Relaxed structures from a DFT study of HfCp(NMe2)3 adsorbed on bare cubic TaN(100), distorted

They can include metastable forms and reference structures, such as a clean host or a free molecule. Learned potentials proposed many of the starting structures, and made any amorphous part.

A slab (11 C, 23 H, 1 Hf, 51 N and 48 Ta atoms), relaxed in r2SCAN+rVV10 with the first 32 atoms held:
134
Lattice="12.4087 0 0 0 12.4087 0 0 0 29" pbc="T T F"
N 0 0 5
N 3.102 0 5
N 6.204 0 5
N 9.306 0 5
Ta 1.551 1.551 5
Ta 4.653 1.551 5
Ta 7.755 1.551 5
Ta 10.858 1.551 5
N 0 3.102 5
N 3.102 3.102 5
N 6.204 3.102 5
N 9.306 3.102 5
Ta 1.551 4.653 5
Ta 4.653 4.653 5
Ta 7.755 4.653 5
Ta 10.858 4.653 5
N 0 6.204 5
N 3.102 6.204 5
N 6.204 6.204 5
N 9.306 6.204 5
Ta 1.551 7.755 5
Ta 4.653 7.755 5
Ta 7.755 7.755 5
Ta 10.858 7.755 5
N 0 9.306 5
N 3.102 9.306 5
N 6.204 9.306 5
N 9.306 9.306 5
Ta 1.551 10.858 5
Ta 4.653 10.858 5
Ta 7.755 10.858 5
Ta 10.858 10.858 5
Ta 2.911 0.007 7.128
N 10.844 1.342 7.125
N 4.665 1.433 7.117
N 1.574 1.717 7.1
Ta 9.47 3.078 7.12
N 1.599 4.446 7.092
N 7.91 4.625 7.055
N 10.843 4.846 7.138
Ta 9.295 6.401 7.121
N 4.638 7.571 7.104
N 11.025 7.637 7.138
N 7.603 7.782 7.103
N 1.579 7.938 7.107
N 1.606 10.71 7.11
N 7.827 10.686 7.091
N 10.772 10.939 7.131
N 4.611 11.074 7.113
Ta 6.346 0.014 7.179
Ta 9.106 0.026 7.165
N 7.765 1.718 7.195
Ta 3.315 3.135 7.181
Ta 12.313 3.098 7.208
N 4.552 4.795 7.226
Ta 6.205 6.04 7.187
Ta 0.183 6.194 7.196
Ta 2.896 6.202 7.178
Ta 9.365 9.16 7.164
Ta 3.269 9.322 7.16
Ta 6.115 9.334 7.2
Ta 0.115 12.391 7.186
Ta 6.178 3.16 7.311
Ta 12.354 9.328 7.268
Ta 1.394 1.61 9.21
Ta 10.955 1.69 9.225
Ta 1.447 4.582 9.205
Ta 11.033 4.572 9.236
Ta 7.772 4.706 9.247
Ta 1.437 7.837 9.238
Ta 4.767 7.871 9.214
Ta 7.665 7.936 9.218
Ta 10.942 7.872 9.25
Ta 4.741 10.737 9.211
Ta 10.954 10.745 9.242
Ta 1.408 10.755 9.23
Ta 7.645 10.79 9.195
N 3.01 12.352 9.246
N 9.254 0.02 9.266
N 9.359 3.154 9.345
N 3.092 6.194 9.303
N 9.327 6.269 9.293
Ta 4.643 1.549 9.376
N 3.043 3.111 9.366
N 6.223 6.278 9.398
N 6.186 12.369 9.427
Ta 7.502 1.758 9.519
Ta 4.823 4.464 9.523
N 3.099 9.308 9.454
N 9.311 9.346 9.517
N 12.347 12.394 9.516
N 12.386 6.233 9.552
N 0.017 3.111 9.949
N 6.189 9.327 9.944
N 12.403 9.301 9.938
N 6.797 3.737 10.59
H 2.123 0.766 11.428
H 3.834 11.516 11.472
N 4.194 1.195 11.563
H 9.912 1.866 11.645
H 2.481 4.253 11.64
N 7.815 1.506 11.695
H 2.518 2.484 11.748
N 4.555 4.731 11.702
H 4.929 6.828 11.7
H 7.298 11.851 11.698
H 8.914 3.311 11.911
H 2.84 5.954 11.926
H 5.511 11.967 11.89
H 9.021 12.183 11.876
C 2.808 1.461 11.955
Hf 5.776 2.698 12.043
H 6.363 5.813 11.961
C 4.468 12.238 12.023
C 8.999 2.25 12.142
C 3.171 4.933 12.148
C 8.019 0.126 12.152
C 5.301 5.904 12.183
H 2.645 1.264 13.02
H 4.208 12.116 13.079
H 7.916 0.035 13.241
H 9.178 2.128 13.214
H 3.055 4.763 13.225
H 5.168 6.056 13.258
C 6.621 3.592 14.31
H 7.356 4.383 14.275
H 7.854 1.746 14.436
C 6.883 2.205 14.395
C 5.217 3.749 14.399
H 4.687 4.683 14.444
C 5.663 1.518 14.474
C 4.626 2.48 14.479
H 5.553 0.449 14.566
H 3.569 2.287 14.577

A slab (11 C, 23 H, 1 Hf, 51 N and 48 Ta atoms), relaxed in r2SCAN+rVV10 with the first 32 atoms held:
134
Lattice="12.4087 0 0 0 12.4087 0 0 0 29" pbc="T T F"
N 0 0 5
N 3.102 0 5
N 6.204 0 5
N 9.306 0 5
Ta 1.551 1.551 5
Ta 4.653 1.551 5
Ta 7.755 1.551 5
Ta 10.858 1.551 5
N 0 3.102 5
N 3.102 3.102 5
N 6.204 3.102 5
N 9.306 3.102 5
Ta 1.551 4.653 5
Ta 4.653 4.653 5
Ta 7.755 4.653 5
Ta 10.858 4.653 5
N 0 6.204 5
N 3.102 6.204 5
N 6.204 6.204 5
N 9.306 6.204 5
Ta 1.551 7.755 5
Ta 4.653 7.755 5
Ta 7.755 7.755 5
Ta 10.858 7.755 5
N 0 9.306 5
N 3.102 9.306 5
N 6.204 9.306 5
N 9.306 9.306 5
Ta 1.551 10.858 5
Ta 4.653 10.858 5
Ta 7.755 10.858 5
Ta 10.858 10.858 5
Ta 2.833 0 7.146
Ta 6.205 0.001 7.148
N 4.491 1.379 7.082
N 10.697 1.375 7.094
N 1.591 1.775 7.124
N 7.811 1.775 7.125
N 1.507 4.436 7.118
N 7.712 4.441 7.128
N 4.79 4.824 7.094
N 11.022 4.834 7.09
Ta 0.298 6.22 7.149
N 4.791 7.598 7.102
N 11.018 7.573 7.084
N 7.709 7.97 7.119
N 1.581 10.639 7.113
N 7.81 10.633 7.117
N 4.487 11.033 7.078
N 10.703 11.035 7.092
Ta 0.003 0.003 7.154
Ta 9.038 -0.001 7.157
Ta 6.04 3.043 7.181
Ta 12.24 3.039 7.164
Ta 3.275 3.177 7.18
Ta 9.47 3.16 7.17
Ta 3.119 6.222 7.224
Ta 6.436 6.203 7.155
Ta 9.302 6.2 7.151
N 1.512 7.971 7.154
Ta 3.246 9.222 7.213
Ta 9.469 9.249 7.17
Ta 6.035 9.377 7.17
Ta 12.242 9.362 7.172
Ta 1.4 1.449 9.211
Ta 4.772 1.436 9.201
Ta 7.624 1.446 9.216
Ta 10.954 1.463 9.206
Ta 1.664 4.731 9.201
Ta 10.75 4.735 9.197
Ta 7.924 4.755 9.213
Ta 7.921 7.638 9.201
Ta 10.74 7.658 9.194
Ta 1.405 10.979 9.2
Ta 4.769 10.971 9.195
Ta 7.632 10.97 9.205
Ta 10.955 10.963 9.204
N 3.071 3.022 9.343
N 0.022 6.196 9.349
N 6.231 9.254 9.318
N 3.052 0.01 9.411
N 9.269 0.005 9.433
N 9.29 3.041 9.415
N 0.012 3.168 9.404
N 6.223 3.153 9.359
Ta 4.558 4.736 9.371
N 6.274 6.193 9.406
Ta 1.68 7.662 9.379
Ta 4.574 7.683 9.359
N 12.404 9.251 9.365
N 3.069 9.418 9.381
N 9.289 9.366 9.401
N 12.373 0.004 9.938
N 6.192 0.001 9.956
N 9.349 6.193 9.959
N 3.002 6.079 10.188
H 6.974 8.4 11.515
H 5.366 10.109 11.533
N 4.893 8.052 11.637
H 4.056 2.454 11.656
N 4.561 4.527 11.687
H 6.656 4.896 11.706
H 11.803 7.151 11.68
N 1.464 7.666 11.696
H 1.812 9.763 11.704
H 3.634 9.76 11.77
H 2.683 3.536 11.859
H 0.485 5.781 11.869
H 6.538 6.727 11.931
H 6.205 3.221 11.968
H 0.144 9.296 11.977
C 4.638 9.446 12.031
C 3.733 3.396 12.13
C 0.341 6.83 12.144
C 6.269 7.768 12.079
C 5.917 4.254 12.193
Hf 3.457 6.545 12.173
C 1.181 9.021 12.198
H 6.393 8.027 13.135
H 4.798 9.584 13.105
H 3.796 3.234 13.211
H 0.19 6.888 13.226
H 6.006 4.403 13.275
H 1.337 9.119 13.278
H 1.787 4.928 14.29
C 2.566 5.674 14.36
H 4.428 4.464 14.491
C 3.956 5.429 14.47
C 2.384 7.073 14.479
H 1.44 7.586 14.509
C 4.619 6.658 14.61
C 3.643 7.679 14.617
H 5.684 6.783 14.725
H 3.818 8.736 14.742

A slab (48 N and 48 Ta atoms), relaxed in r2SCAN+rVV10 with the first 32 atoms held:
96
Lattice="12.4087 0 0 0 12.4087 0 0 0 22" pbc="T T F"
N 0 0 5
N 3.102 0 5
N 6.204 0 5
N 9.306 0 5
Ta 1.551 1.551 5
Ta 4.653 1.551 5
Ta 7.755 1.551 5
Ta 10.858 1.551 5
N 0 3.102 5
N 3.102 3.102 5
N 6.204 3.102 5
N 9.306 3.102 5
Ta 1.551 4.653 5
Ta 4.653 4.653 5
Ta 7.755 4.653 5
Ta 10.858 4.653 5
N 0 6.204 5
N 3.102 6.204 5
N 6.204 6.204 5
N 9.306 6.204 5
Ta 1.551 7.755 5
Ta 4.653 7.755 5
Ta 7.755 7.755 5
Ta 10.858 7.755 5
N 0 9.306 5
N 3.102 9.306 5
N 6.204 9.306 5
N 9.306 9.306 5
Ta 1.551 10.858 5
Ta 4.653 10.858 5
Ta 7.755 10.858 5
Ta 10.858 10.858 5
N 10.85 1.337 7.105
N 4.876 1.483 7.116
N 1.359 1.551 7.088
N 7.755 1.745 7.088
Ta 9.483 3.105 7.144
N 1.621 4.433 7.116
N 4.426 4.693 7.133
N 7.97 4.659 7.105
N 10.819 4.88 7.133
Ta 6.203 6.029 7.144
N 4.647 7.541 7.105
N 11.078 7.689 7.116
N 7.56 7.756 7.087
N 1.549 7.95 7.087
Ta 3.276 9.308 7.144
N 7.821 10.635 7.115
N 1.765 10.866 7.105
N 10.629 10.894 7.133
N 4.615 11.084 7.133
Ta 12.405 12.234 7.144
Ta 9.091 -0.001 7.155
Ta 3.103 0.216 7.156
Ta 3.132 2.925 7.18
Ta 12.309 3.113 7.205
Ta 6.194 3.205 7.206
Ta 0.176 6.176 7.18
Ta 2.887 6.206 7.157
Ta 9.306 6.419 7.155
Ta 9.333 9.129 7.181
Ta 6.099 9.316 7.205
Ta 12.398 9.411 7.206
Ta 6.382 12.38 7.18
Ta 1.485 1.648 9.207
Ta 7.659 1.613 9.206
Ta 4.731 1.655 9.216
Ta 10.955 1.669 9.211
Ta 4.744 4.535 9.226
Ta 1.445 4.572 9.217
Ta 7.637 4.557 9.21
Ta 10.976 4.561 9.226
Ta 1.455 7.818 9.206
Ta 4.75 7.873 9.211
Ta 7.695 7.851 9.206
Ta 10.938 7.859 9.217
Ta 10.95 10.74 9.226
Ta 1.434 10.761 9.212
Ta 4.772 10.766 9.226
Ta 7.652 10.779 9.216
N 3.095 0.021 9.315
N 9.285 0.006 9.316
N 3.081 6.211 9.316
N 9.3 6.225 9.316
N 9.323 3.118 9.435
N 6.187 6.188 9.436
N 3.119 9.323 9.438
N 12.393 12.391 9.438
N 6.179 0.008 9.52
N 3.093 3.127 9.519
N 12.383 6.212 9.52
N 9.3 9.332 9.52
N 0.004 3.089 9.874
N 6.218 3.095 9.866
N 0.014 9.3 9.868
N 6.212 9.292 9.866

A slab (11 C, 23 H, 1 Hf, 51 N and 48 Ta atoms), relaxed in rev-vdW-DF2 with the first 32 atoms held:
134
Lattice="12.4534 0 0 0 12.4534 0 0 0 29.1044" pbc="T T F"
N 0 0 5.018
N 3.113 0 5.018
N 6.226 0 5.018
N 9.339 0 5.018
Ta 1.557 1.557 5.018
Ta 4.67 1.557 5.018
Ta 7.783 1.557 5.018
Ta 10.897 1.557 5.018
N 0 3.113 5.018
N 3.113 3.113 5.018
N 6.226 3.113 5.018
N 9.339 3.113 5.018
Ta 1.557 4.67 5.018
Ta 4.67 4.67 5.018
Ta 7.783 4.67 5.018
Ta 10.897 4.67 5.018
N 0 6.226 5.018
N 3.113 6.226 5.018
N 6.226 6.226 5.018
N 9.339 6.226 5.018
Ta 1.557 7.783 5.018
Ta 4.67 7.783 5.018
Ta 7.783 7.783 5.018
Ta 10.897 7.783 5.018
N 0 9.339 5.018
N 3.113 9.339 5.018
N 6.226 9.339 5.018
N 9.339 9.339 5.018
Ta 1.557 10.897 5.018
Ta 4.67 10.897 5.018
Ta 7.783 10.897 5.018
Ta 10.897 10.897 5.018
N 4.666 1.421 7.139
N 10.874 1.371 7.138
N 1.549 1.744 7.123
N 1.566 4.475 7.135
N 7.834 4.546 7.104
Ta 9.2 6.305 7.141
N 4.643 7.598 7.141
N 1.579 7.925 7.139
N 7.745 7.96 7.148
N 1.589 10.745 7.14
N 7.784 10.734 7.129
N 4.633 11.086 7.133
Ta 2.935 0.025 7.156
Ta 6.353 0.042 7.22
Ta 9.153 0.002 7.177
N 7.809 1.707 7.228
Ta 9.479 3.099 7.173
N 4.673 4.809 7.198
N 10.856 4.856 7.158
Ta 0.125 6.215 7.221
Ta 2.959 6.191 7.183
Ta 6.337 6.202 7.2
N 10.925 7.63 7.165
Ta 3.255 9.337 7.186
Ta 6.1 9.343 7.246
Ta 9.461 9.318 7.224
Ta 12.358 9.34 7.249
N 10.863 11.047 7.159
Ta 0.114 12.443 7.207
Ta 3.299 3.127 7.254
Ta 6.163 3.117 7.349
Ta 12.325 3.118 7.255
Ta 1.454 1.563 9.228
Ta 10.951 1.644 9.245
Ta 1.49 4.661 9.239
Ta 4.732 10.785 9.238
Ta 7.726 10.85 9.234
N 9.291 0.024 9.337
Ta 11.018 4.631 9.265
Ta 7.794 4.686 9.295
Ta 1.45 7.83 9.262
Ta 4.745 7.864 9.253
Ta 7.738 7.894 9.255
Ta 10.969 7.862 9.289
Ta 1.425 10.803 9.254
Ta 10.968 10.797 9.281
N 3.015 12.361 9.323
Ta 4.598 1.522 9.409
N 9.371 3.134 9.409
N 3.117 6.207 9.358
N 9.356 6.269 9.356
N 3.049 3.13 9.459
Ta 4.834 4.504 9.548
N 6.231 6.28 9.452
N 3.101 9.324 9.495
N 6.208 12.406 9.473
Ta 7.527 1.742 9.564
N 12.434 6.239 9.619
N 9.353 9.347 9.582
N 12.405 12.439 9.559
N 0.024 3.116 9.766
N 6.234 9.345 9.799
N 12.445 9.326 9.892
N 6.783 3.703 10.627
H 2.097 0.792 11.495
H 3.83 11.547 11.537
N 4.188 1.194 11.626
H 9.927 1.89 11.713
H 2.498 4.296 11.716
N 7.823 1.505 11.763
H 2.523 2.509 11.848
N 4.588 4.742 11.761
H 5.006 6.841 11.769
H 7.317 11.881 11.762
H 5.52 12.008 11.939
C 2.803 1.471 12.035
H 8.905 3.333 11.977
H 6.432 5.792 12.008
H 2.889 6.005 11.988
H 9.049 12.228 11.951
Hf 5.776 2.695 12.121
C 4.47 12.278 12.086
C 8.037 0.122 12.225
C 9.003 2.266 12.213
C 3.207 4.973 12.218
C 5.366 5.9 12.245
H 2.644 1.25 13.105
H 4.221 12.153 13.153
H 7.931 0.027 13.321
H 9.183 2.149 13.294
H 3.093 4.818 13.306
H 5.249 6.047 13.331
H 7.372 4.372 14.339
C 6.626 3.58 14.38
H 7.855 1.719 14.514
C 6.88 2.187 14.469
C 5.219 3.748 14.476
H 4.692 4.693 14.528
C 5.65 1.507 14.562
C 4.617 2.478 14.568
H 5.533 0.431 14.662
H 3.552 2.292 14.675

A slab (11 C, 23 H, 1 Hf, 51 N and 48 Ta atoms), relaxed in vdW-DF2 with the first 32 atoms held:
134
Lattice="12.7711 0 0 0 12.7711 0 0 0 29.8468" pbc="T T F"
N 0 0 5.146
N 3.193 0 5.146
N 6.385 0 5.146
N 9.578 0 5.146
Ta 1.596 1.596 5.146
Ta 4.789 1.596 5.146
Ta 7.981 1.596 5.146
Ta 11.175 1.596 5.146
N 0 3.193 5.146
N 3.193 3.193 5.146
N 6.385 3.193 5.146
N 9.578 3.193 5.146
Ta 1.596 4.789 5.146
Ta 4.789 4.789 5.146
Ta 7.981 4.789 5.146
Ta 11.175 4.789 5.146
N 0 6.385 5.146
N 3.193 6.385 5.146
N 6.385 6.385 5.146
N 9.578 6.385 5.146
Ta 1.596 7.981 5.146
Ta 4.789 7.981 5.146
Ta 7.981 7.981 5.146
Ta 11.175 7.981 5.146
N 0 9.578 5.146
N 3.193 9.578 5.146
N 6.385 9.578 5.146
N 9.578 9.578 5.146
Ta 1.596 11.175 5.146
Ta 4.789 11.175 5.146
Ta 7.981 11.175 5.146
Ta 11.175 11.175 5.146
N 4.826 1.548 7.201
N 11.212 1.565 7.264
N 1.586 1.668 7.329
N 8.169 4.844 7.301
N 11.063 4.798 7.284
Ta 6.297 6.081 7.339
Ta 0.177 6.253 7.35
N 4.792 7.71 7.325
N 7.824 7.846 7.298
N 1.683 8.02 7.332
Ta 9.64 9.416 7.347
N 1.76 10.999 7.341
N 8.034 11.1 7.303
N 11.102 11.239 7.277
N 4.876 11.373 7.302
Ta 0.205 12.697 7.347
Ta 3.113 0.033 7.444
Ta 6.593 0.174 7.36
Ta 9.417 0.16 7.431
Ta 9.373 2.985 7.42
Ta 6.408 3.196 7.359
N 1.82 4.457 7.388
N 4.627 4.603 7.405
Ta 3.058 6.228 7.367
Ta 9.616 6.578 7.365
N 11.386 7.835 7.352
Ta 3.441 9.532 7.368
Ta 6.334 9.527 7.4
Ta 0.005 3.285 7.451
Ta 0.011 9.553 7.466
Ta 3.346 2.962 7.924
N 7.728 1.79 8.383
Ta 7.947 10.918 9.443
Ta 11.05 1.742 9.461
Ta 11.335 4.761 9.51
N 3.217 6.325 9.521
N 9.549 6.414 9.518
Ta 4.973 8.043 9.489
Ta 1.478 8.098 9.536
Ta 7.93 8.08 9.484
Ta 4.955 10.891 9.52
Ta 1.54 10.964 9.533
Ta 11.387 11.075 9.474
N 9.827 12.619 9.458
Ta 7.95 4.723 9.62
Ta 1.454 4.771 9.564
N 6.431 6.377 9.608
Ta 11.343 8.172 9.573
Ta 1.11 1.778 9.659
N 9.677 3.381 9.651
N 3.237 9.439 9.712
N 3.319 12.392 9.687
N 0.041 12.697 9.689
Ta 4.848 4.685 9.821
N 12.747 6.458 9.756
N 9.656 9.57 9.762
N 6.371 12.495 9.761
N 2.908 3.312 10.077
Ta 3.955 1.478 10.297
Ta 7.012 1.544 10.321
N 0.048 9.546 10.329
N 6.431 9.487 10.29
N 12.629 3.334 10.353
N 6.799 3.754 10.971
H 10.23 1.112 11.95
N 8.102 0.946 11.992
H 4.806 7.343 11.98
H 9.355 2.656 12.112
N 4.499 5.23 12.095
H 2.45 4.628 12.232
H 2.702 6.377 12.224
H 6.289 6.403 12.262
H 8.897 11.755 12.277
H 7.122 11.857 12.338
C 9.345 1.609 12.405
N 3.811 1.657 12.549
C 5.23 6.464 12.501
Hf 5.511 3.279 12.564
C 3.102 5.422 12.585
C 8.044 12.375 12.6
H 5.207 0.037 12.749
H 2.048 2.862 12.727
H 3.503 12.322 12.836
C 4.225 0.327 13.119
H 1.798 1.155 13.068
C 2.498 1.991 13.19
H 9.492 1.538 13.491
H 5.106 6.664 13.571
H 3.067 5.438 13.682
H 8.099 12.435 13.697
H 8.443 3.483 13.983
H 4.267 0.361 14.213
H 2.616 2.18 14.265
C 7.431 3.459 14.344
H 6.941 5.619 14.469
H 7.008 1.276 14.628
C 6.632 4.597 14.606
C 6.67 2.298 14.679
C 5.371 4.153 15.095
C 5.403 2.736 15.158
H 4.547 4.781 15.399
H 4.609 2.104 15.523

A slab (48 N and 48 Ta atoms), relaxed in rev-vdW-DF2 with the first 32 atoms held:
96
Lattice="12.4534 0 0 0 12.4534 0 0 0 29.1044" pbc="T T F"
N 0 0 5.018
N 3.113 0 5.018
N 6.226 0 5.018
N 9.339 0 5.018
Ta 1.557 1.557 5.018
Ta 4.67 1.557 5.018
Ta 7.783 1.557 5.018
Ta 10.897 1.557 5.018
N 0 3.113 5.018
N 3.113 3.113 5.018
N 6.226 3.113 5.018
N 9.339 3.113 5.018
Ta 1.557 4.67 5.018
Ta 4.67 4.67 5.018
Ta 7.783 4.67 5.018
Ta 10.897 4.67 5.018
N 0 6.226 5.018
N 3.113 6.226 5.018
N 6.226 6.226 5.018
N 9.339 6.226 5.018
Ta 1.557 7.783 5.018
Ta 4.67 7.783 5.018
Ta 7.783 7.783 5.018
Ta 10.897 7.783 5.018
N 0 9.339 5.018
N 3.113 9.339 5.018
N 6.226 9.339 5.018
N 9.339 9.339 5.018
Ta 1.557 10.897 5.018
Ta 4.67 10.897 5.018
Ta 7.783 10.897 5.018
Ta 10.897 10.897 5.018
Ta 2.963 -0.001 7.165
Ta 6.355 -0.001 7.241
Ta 9.16 0 7.175
N 4.659 1.384 7.165
N 10.876 1.376 7.154
N 1.568 1.728 7.161
N 7.805 1.736 7.151
Ta 3.265 3.114 7.162
Ta 9.515 3.113 7.173
Ta 12.329 3.113 7.248
N 1.569 4.499 7.16
N 7.805 4.491 7.15
N 4.659 4.842 7.165
N 10.876 4.851 7.154
Ta 2.963 6.227 7.165
Ta 6.355 6.227 7.241
Ta 9.16 6.227 7.175
N 4.66 7.611 7.164
N 10.876 7.601 7.152
N 1.567 7.955 7.161
N 7.806 7.962 7.151
Ta 3.265 9.339 7.162
Ta 9.515 9.34 7.174
Ta 12.329 9.34 7.248
N 1.568 10.725 7.161
N 7.806 10.718 7.15
N 4.659 11.068 7.164
N 10.875 11.078 7.153
Ta 0.109 -0.001 7.259
Ta 6.122 3.113 7.259
Ta 0.109 6.227 7.259
Ta 6.122 9.339 7.258
Ta 1.469 1.496 9.268
Ta 4.764 1.633 9.274
Ta 7.701 1.567 9.263
Ta 10.981 1.577 9.267
Ta 4.766 4.594 9.275
Ta 10.982 4.65 9.267
Ta 1.47 4.731 9.268
Ta 7.701 4.66 9.263
Ta 1.469 7.723 9.268
Ta 7.7 7.796 9.263
Ta 10.98 7.803 9.266
Ta 4.765 7.859 9.275
Ta 4.765 10.82 9.275
Ta 7.7 10.884 9.263
Ta 10.98 10.877 9.266
Ta 1.469 10.957 9.268
N 3.112 0 9.413
N 9.317 0 9.418
N 3.115 3.114 9.42
N 9.364 3.113 9.444
N 3.112 6.226 9.413
N 9.317 6.227 9.417
N 3.115 9.34 9.421
N 9.364 9.34 9.445
N 6.198 0 9.623
N 6.198 6.227 9.624
N 12.409 0 9.72
N 0.04 3.113 9.659
N 12.408 6.227 9.719
N 0.039 9.34 9.659
N 6.268 3.113 9.766
N 6.265 9.34 9.77

A slab (48 N and 48 Ta atoms), relaxed in vdW-DF2 with the first 32 atoms held:
96
Lattice="12.7711 0 0 0 12.7711 0 0 0 29.8468" pbc="T T F"
N 0 0 5.146
N 3.193 0 5.146
N 6.385 0 5.146
N 9.578 0 5.146
Ta 1.596 1.596 5.146
Ta 4.789 1.596 5.146
Ta 7.981 1.596 5.146
Ta 11.175 1.596 5.146
N 0 3.193 5.146
N 3.193 3.193 5.146
N 6.385 3.193 5.146
N 9.578 3.193 5.146
Ta 1.596 4.789 5.146
Ta 4.789 4.789 5.146
Ta 7.981 4.789 5.146
Ta 11.175 4.789 5.146
N 0 6.385 5.146
N 3.193 6.385 5.146
N 6.385 6.385 5.146
N 9.578 6.385 5.146
Ta 1.596 7.981 5.146
Ta 4.789 7.981 5.146
Ta 7.981 7.981 5.146
Ta 11.175 7.981 5.146
N 0 9.578 5.146
N 3.193 9.578 5.146
N 6.385 9.578 5.146
N 9.578 9.578 5.146
Ta 1.596 11.175 5.146
Ta 4.789 11.175 5.146
Ta 7.981 11.175 5.146
Ta 11.175 11.175 5.146
N 4.721 1.581 7.226
N 11.225 1.609 7.245
N 1.612 1.657 7.217
N 11.088 4.757 7.175
Ta 6.266 3.209 7.343
N 8.124 4.837 7.324
N 7.796 7.811 7.314
N 1.696 7.929 7.331
N 1.727 11.015 7.306
N 8.005 11.066 7.302
N 11.062 11.207 7.302
N 4.86 11.354 7.338
Ta 3.104 0.042 7.432
Ta 9.401 0.098 7.379
Ta 6.579 0.179 7.381
Ta 9.359 2.987 7.382
Ta 0.218 6.102 7.374
Ta 3.219 6.076 7.351
Ta 6.177 6.05 7.391
Ta 9.635 6.568 7.353
N 4.749 7.706 7.366
N 11.423 7.802 7.351
Ta 9.62 9.381 7.354
Ta 3.415 9.506 7.371
Ta 6.325 9.519 7.415
Ta 12.751 9.565 7.437
Ta 0.162 12.747 7.356
Ta 0.13 3.281 7.591
Ta 3.102 2.956 8.181
N 4.649 4.553 8.15
N 1.779 4.713 8.23
N 7.647 1.854 8.343
Ta 10.783 1.451 9.397
Ta 7.905 8.078 9.486
Ta 11.3 8.115 9.549
Ta 1.464 8.199 9.529
Ta 4.956 10.961 9.527
Ta 7.955 11.005 9.475
Ta 11.316 11.005 9.488
Ta 1.459 11.058 9.509
N 9.885 3.342 9.59
Ta 8.236 4.78 9.584
N 9.619 6.418 9.563
Ta 4.916 8.086 9.558
N 3.223 12.464 9.643
N 9.639 12.492 9.593
N 6.432 6.357 9.672
N 0.041 6.451 9.737
N 3.179 9.582 9.688
N 6.448 12.49 9.744
N 12.688 12.768 9.74
Ta 11.628 4.574 9.836
N 3.193 6.648 9.821
N 9.638 9.512 9.789
Ta 6.586 1.873 10.091
Ta 5.258 4.435 10.081
Ta 0.694 1.975 10.199
Ta 1.893 5.153 10.169
N 6.437 9.521 10.204
N 0.002 9.577 10.326
Ta 3.626 1.552 10.396
N 3.337 3.678 10.556
N 7.16 3.649 10.864
N 0.277 3.813 10.973
